Relaxed structures from a DFT study of self-trapped holes (a peroxide at charge +2) in amorphous In-Zn oxide (In:Zn = 1:5)

They can include metastable forms and reference structures, such as a clean host or a free molecule. Learned potentials proposed many of the starting structures, and made any amorphous part.

A periodic cell (In12O78Zn60, charge +2), relaxed in r2SCAN:
150
Lattice="12.2209 0 0 0 12.2209 0 0 0 12.2209" pbc="T T T"
O 3.117 0.521 0.041
Zn 7.536 1.387 0.121
Zn 8.082 10.617 0.135
Zn 3.528 5.977 0.282
In 4.907 11.677 0.268
O 5.556 1.831 0.375
Zn 6.533 5.518 0.458
Zn 10.444 6.068 0.506
O 2.938 4.105 0.627
O 0.195 5.789 0.622
O 0.59 10.188 0.648
O 11.95 0.664 0.748
Zn 10.281 1.811 0.744
Zn 3.589 2.279 0.677
Zn 1.565 11.888 0.84
Zn 0.221 3.794 1.009
In 10.909 11.064 0.993
O 9.12 0.011 1.092
O 8.444 5.785 1.124
O 10.355 7.98 1.068
O 7.144 9.224 1.09
In 4.948 8.579 1.202
O 2.953 7.665 1.33
Zn 1.204 8.555 1.313
Zn 8.373 7.785 1.55
O 5.514 4.81 1.931
O 7.91 2.583 1.966
O 10.715 3.268 1.958
O 4.924 10.614 2.131
In 5.888 2.838 2.359
Zn 9.032 4.375 2.475
Zn 2.922 4.318 2.605
Zn 8.542 0.872 2.73
O 3.767 2.482 2.661
Zn 0.263 5.858 2.672
O 2.001 11.769 2.759
O 0.983 4.06 2.931
Zn 6.645 10.06 2.932
O 0.643 7.771 3.006
O 10.903 10.43 3.025
O 5.69 7.768 3.073
In 10.776 8.165 3.313
Zn 5.164 5.947 3.446
O 10.652 6.014 3.377
Zn 2.616 7.629 3.428
O 8.671 8.644 3.427
Zn 3.521 10.783 3.459
O 7.513 11.672 3.538
Zn 11.339 2.493 3.696
Zn 0.278 11.392 3.673
O 3.171 5.851 3.77
In 2.58 1.337 3.911
Zn 9.132 10.573 3.926
O 0.478 1.154 4.232
O 9.654 1.493 4.19
O 6.214 2.137 4.34
O 8.469 4.513 4.432
Zn 7.105 7.978 4.434
O 2.968 9.214 4.455
Zn 6.109 0.175 4.72
Zn 8.066 2.66 4.735
O 4.067 0.013 4.761
Zn 1.129 4.073 4.946
O 5.256 4.886 5.105
Zn 10.307 5.094 5.051
O 6.387 9.694 5.171
O 2.685 2.934 5.384
Zn 4.744 3.047 5.374
O 11.483 3.564 5.43
O 10.878 8.23 5.508
Zn 4.607 9.129 5.56
O 0.376 10.841 5.568
Zn 7.044 5.086 5.755
Zn 3.493 5.698 5.801
O 9.39 10.988 5.801
O 1.258 5.76 5.946
Zn 0.823 0.52 6.05
Zn 0.187 7.26 5.979
In 9.749 0.736 6.146
O 7.367 6.992 6.051
Zn 1.887 9.839 6.076
O 4.239 7.416 6.489
Zn 9.246 7.441 6.493
Zn 10.973 9.973 6.506
O 8.448 2.22 6.659
O 6.344 12.168 6.659
In 7.542 10.452 6.931
In 4.221 0.017 6.977
O 10.024 5.698 6.977
O 4.765 2.131 7.114
O 3.594 10.164 7.054
O 11.508 0.979 7.159
Zn 11.57 2.936 7.293
O 2.216 0.698 7.378
Zn 8.958 4.024 7.439
Zn 5.991 7.306 7.385
O 1.139 8.349 7.356
Zn 6.667 2.155 7.605
O 7.046 4.24 7.555
O 3.149 4.863 7.628
O 8.962 9.016 7.552
In 2.84 2.739 7.75
Zn 1.179 5.232 7.831
Zn 2.985 8.056 7.784
O 6.136 9.247 8.302
O 11.595 10.453 8.344
O 0.902 3.319 8.391
Zn 0.286 0.019 8.602
O 8.242 11.564 8.683
O 10.226 3.378 8.771
O 5.472 6.448 9.034
Zn 0.076 8.704 8.984
Zn 4.36 10.112 8.978
Zn 3.782 5.686 9.193
In 10.272 6.056 9.181
Zn 6.874 5.133 9.262
O 0.11 5.782 9.325
Zn 8.477 8.309 9.278
O 4.665 11.957 9.269
O 8.284 6.42 9.4
O 7.076 1.865 9.52
O 3.546 8.472 9.57
In 9.973 10.95 9.556
Zn 6.641 12.147 9.613
Zn 9.194 1.85 9.675
O 6.696 9.101 9.698
O 10.496 8.137 9.752
O 10.742 0.641 9.932
O 3.699 2.616 10.002
Zn 11.736 3.837 10.02
O 1.361 0.026 10.154
Zn 3.131 0.672 10.16
Zn 5.314 7.829 10.417
Zn 5.639 2.717 10.625
O 2.677 5.651 10.71
O 0.788 8.337 10.854
Zn 2.349 3.699 10.954
Zn 0.069 1.119 11.076
O 6.71 4.344 11.072
O 10.298 5.021 11.085
Zn 0.877 6.358 11.066
Zn 2.499 9.135 11.127
O 0.555 3.026 11.435
Zn 8.616 4.216 11.415
O 9.853 10.227 11.532
O 9.033 2.337 11.586
Zn 11.066 8.593 11.571
O 6.796 11.847 11.609
O 4.141 9.82 11.81
O 5.27 6.926 12.117

A periodic cell (In12O78Zn60, charge +2), relaxed in HSE06:
150
Lattice="12.2209 0 0 0 12.2209 0 0 0 12.2209" pbc="T T T"
O 3.133 0.505 0.046
Zn 7.531 1.394 0.138
Zn 8.081 10.623 0.136
Zn 3.512 5.989 0.273
In 4.9 11.649 0.264
O 5.563 1.858 0.381
Zn 6.516 5.507 0.456
Zn 10.446 6.076 0.506
O 2.961 4.103 0.626
O 0.194 5.796 0.62
O 0.573 10.189 0.65
O 11.944 0.661 0.742
Zn 3.608 2.269 0.686
Zn 10.27 1.805 0.754
Zn 1.561 11.887 0.848
Zn 0.208 3.805 1.01
In 10.91 11.071 1.003
O 9.126 0.007 1.1
O 8.448 5.765 1.112
O 10.359 7.984 1.066
O 7.15 9.218 1.082
In 4.951 8.57 1.2
O 2.947 7.683 1.316
Zn 1.179 8.551 1.312
Zn 8.386 7.785 1.55
O 7.899 2.558 1.981
O 10.71 3.264 1.961
O 5.542 4.797 1.95
O 4.921 10.604 2.122
In 5.886 2.834 2.368
Zn 9.011 4.355 2.473
Zn 2.916 4.306 2.604
Zn 8.528 0.849 2.741
O 3.769 2.472 2.668
Zn 0.253 5.866 2.669
O 2 11.775 2.763
O 0.981 4.07 2.927
Zn 6.643 10.045 2.915
O 0.637 7.78 3.01
O 10.9 10.433 3.024
O 5.699 7.773 3.064
In 10.777 8.168 3.32
Zn 5.156 5.949 3.439
O 10.655 6.033 3.385
Zn 2.612 7.636 3.414
O 8.676 8.636 3.429
Zn 3.521 10.79 3.453
O 7.508 11.646 3.542
Zn 11.341 2.484 3.699
Zn 0.278 11.391 3.686
O 3.172 5.857 3.756
In 2.586 1.333 3.913
Zn 9.13 10.555 3.947
O 0.497 1.157 4.234
O 9.654 1.479 4.187
O 6.217 2.127 4.336
O 8.469 4.499 4.432
Zn 7.106 7.984 4.443
O 2.969 9.219 4.45
Zn 6.111 0.165 4.729
Zn 8.069 2.649 4.739
O 4.061 0.016 4.762
Zn 1.126 4.072 4.942
Zn 10.308 5.085 5.043
O 5.25 4.883 5.102
O 6.391 9.682 5.193
O 2.686 2.93 5.372
Zn 4.745 3.043 5.369
O 11.482 3.556 5.428
O 10.879 8.234 5.503
Zn 4.6 9.134 5.564
O 0.37 10.845 5.579
Zn 7.035 5.083 5.749
Zn 3.493 5.703 5.795
O 9.382 11.005 5.814
O 1.251 5.761 5.941
O 7.36 6.981 6.049
Zn 0.191 7.273 5.99
Zn 0.819 0.52 6.055
In 9.758 0.742 6.133
Zn 1.888 9.845 6.067
O 4.232 7.421 6.493
Zn 9.24 7.431 6.492
Zn 10.953 9.97 6.52
O 8.459 2.208 6.658
O 6.335 12.146 6.665
In 7.544 10.45 6.941
In 4.224 0.024 6.974
O 10.037 5.698 6.97
O 4.766 2.128 7.112
O 3.593 10.178 7.05
O 11.501 0.976 7.153
Zn 11.57 2.929 7.297
O 2.232 0.707 7.364
Zn 8.964 4.029 7.429
Zn 5.983 7.304 7.385
O 1.135 8.364 7.361
O 7.056 4.233 7.548
O 8.964 9.016 7.531
Zn 6.67 2.17 7.614
O 3.146 4.85 7.622
In 2.842 2.736 7.731
Zn 1.179 5.215 7.819
Zn 2.982 8.075 7.78
O 6.154 9.234 8.318
O 0.912 3.31 8.376
O 11.571 10.463 8.366
Zn 0.272 0.023 8.61
O 8.223 11.517 8.714
O 10.227 3.39 8.768
O 5.465 6.433 9.032
Zn 0.068 8.719 8.994
Zn 4.38 10.112 8.952
Zn 3.794 5.64 9.193
In 10.278 6.06 9.177
Zn 6.889 5.144 9.253
O 0.105 5.776 9.311
O 8.301 6.422 9.345
Zn 8.497 8.313 9.262
O 4.662 11.957 9.268
O 7.078 1.864 9.526
O 3.556 8.482 9.56
In 9.973 10.995 9.574
Zn 6.636 12.154 9.628
Zn 9.194 1.885 9.69
O 6.698 9.071 9.677
O 10.499 8.127 9.757
O 10.738 0.668 9.932
O 3.7 2.627 10.005
Zn 11.736 3.852 10.015
O 1.362 0.052 10.146
Zn 3.137 0.682 10.158
Zn 5.309 7.816 10.41
Zn 5.646 2.726 10.639
O 2.672 5.654 10.704
O 0.792 8.34 10.862
Zn 2.349 3.703 10.964
Zn 0.87 6.361 11.049
Zn 0.076 1.13 11.08
O 6.721 4.356 11.062
O 10.297 5.043 11.073
Zn 2.519 9.114 11.117
O 0.547 3.041 11.434
Zn 8.625 4.233 11.448
O 9.862 10.251 11.532
O 9.026 2.35 11.6
Zn 11.065 8.618 11.568
O 6.78 11.854 11.632
O 4.157 9.802 11.815
O 5.264 6.926 12.121

A periodic cell (In12O78Zn60, charge +1, net moment 1 μB), relaxed in HSE06:
150
Lattice="12.2209 0 0 0 12.2209 0 0 0 12.2209" pbc="T T T"
O 3.12 0.444 0.016
Zn 7.628 1.211 0.092
Zn 3.491 5.899 0.289
In 4.893 11.618 0.282
O 5.613 1.8 0.391
Zn 6.527 5.499 0.496
Zn 10.405 6.098 0.471
Zn 3.603 2.216 0.649
O 2.835 4.015 0.606
O 0.153 5.793 0.591
O 0.391 10.138 0.61
O 11.936 0.657 0.721
Zn 10.277 1.907 0.796
Zn 1.478 11.852 0.781
Zn 0.281 3.809 0.99
In 10.738 11.156 0.98
O 9.138 0.258 1.136
O 10.367 7.976 1.089
O 8.421 5.807 1.159
O 7.086 9.144 1.174
O 2.916 7.648 1.339
In 4.939 8.505 1.269
Zn 1.185 8.573 1.307
Zn 8.398 7.781 1.598
O 5.423 4.758 1.909
O 10.763 3.335 1.98
O 7.944 2.73 2.069
O 4.915 10.598 2.139
In 5.908 2.814 2.328
Zn 9.048 4.44 2.538
O 3.781 2.432 2.628
Zn 2.933 4.264 2.597
Zn 0.21 5.863 2.647
O 1.973 11.764 2.696
Zn 8.534 0.986 2.791
O 0.992 4.091 2.933
Zn 6.65 10.124 2.927
O 0.629 7.779 3.004
O 10.86 10.487 3
O 5.654 7.688 3.113
In 10.782 8.19 3.311
O 10.641 6.039 3.422
Zn 2.604 7.587 3.416
O 8.696 8.656 3.448
Zn 3.485 10.793 3.427
Zn 5.15 5.875 3.462
O 7.536 11.729 3.524
Zn 0.253 11.435 3.629
Zn 11.366 2.53 3.723
O 3.161 5.806 3.778
In 2.589 1.333 3.896
Zn 9.116 10.597 3.939
O 0.517 1.173 4.234
O 9.683 1.545 4.242
O 6.225 2.145 4.321
Zn 7.105 7.974 4.407
O 2.975 9.201 4.406
O 8.497 4.557 4.514
O 4.054 0.018 4.732
Zn 6.109 0.187 4.71
Zn 8.066 2.71 4.768
Zn 1.159 4.108 4.941
O 5.289 4.886 5.148
Zn 10.334 5.118 5.116
O 6.403 9.727 5.05
O 2.723 2.955 5.343
Zn 4.769 3.043 5.362
O 11.522 3.591 5.455
O 10.891 8.255 5.501
Zn 4.635 9.137 5.497
O 0.414 10.851 5.509
Zn 7.07 5.128 5.811
Zn 3.494 5.688 5.806
O 9.384 11.011 5.82
O 1.255 5.779 5.968
Zn 0.198 7.289 6.003
Zn 1.922 9.842 6.021
Zn 0.841 0.5 6.066
O 7.395 7.037 6.051
In 9.725 0.76 6.166
O 4.227 7.421 6.425
Zn 11.024 10.013 6.448
Zn 9.264 7.482 6.523
O 6.339 12.14 6.633
O 8.442 2.238 6.683
In 7.527 10.438 6.911
In 4.24 0.025 6.961
O 10.079 5.752 7.043
O 3.632 10.166 6.989
O 11.508 0.972 7.126
O 4.797 2.147 7.114
O 2.285 0.738 7.318
Zn 11.611 2.919 7.31
Zn 5.939 7.331 7.346
O 1.188 8.377 7.338
Zn 9.015 4.07 7.542
Zn 6.68 2.237 7.649
O 7.101 4.273 7.602
O 3.159 4.87 7.639
O 9.03 9.053 7.631
In 2.864 2.751 7.715
Zn 3.036 8.114 7.747
Zn 1.171 5.233 7.848
O 6.252 9.165 8.128
O 11.63 10.442 8.274
O 0.95 3.335 8.374
Zn 0.121 0.018 8.662
O 8.201 11.439 8.749
O 10.239 3.233 8.775
Zn 4.628 10.034 8.816
O 5.473 6.473 9.049
Zn 7.915 8.36 9.047
Zn 0.215 8.779 9.007
Zn 3.811 5.658 9.213
In 10.272 6.381 9.226
O 4.662 11.907 9.225
Zn 6.895 5.192 9.292
O 0.055 5.811 9.324
O 8.273 6.522 9.255
O 7.074 1.837 9.541
O 3.638 8.503 9.519
In 9.936 10.631 9.487
Zn 6.617 12.146 9.599
Zn 9.227 1.7 9.677
O 10.656 8.357 9.828
O 10.686 0.416 9.924
O 3.707 2.584 10.026
Zn 11.598 3.942 10.023
O 1.324 0.103 10.119
Zn 3.128 0.626 10.111
Zn 5.291 7.819 10.478
O 6.915 8.956 10.59
Zn 5.662 2.694 10.674
O 2.663 5.598 10.701
Zn 2.278 3.639 10.893
O 0.927 8.332 10.861
Zn 12.198 1.125 11.048
O 10.185 5.146 11.002
Zn 0.888 6.365 11.049
O 6.706 4.363 11.069
Zn 2.627 9.081 11.092
O 0.447 3.051 11.376
Zn 8.604 4.169 11.374
O 9.047 2.329 11.555
O 9.738 10.24 11.581
O 6.754 11.776 11.606
Zn 11.199 8.752 11.68
O 4.196 9.741 11.872
Zn 7.818 10.187 11.941
O 5.205 6.855 12.165
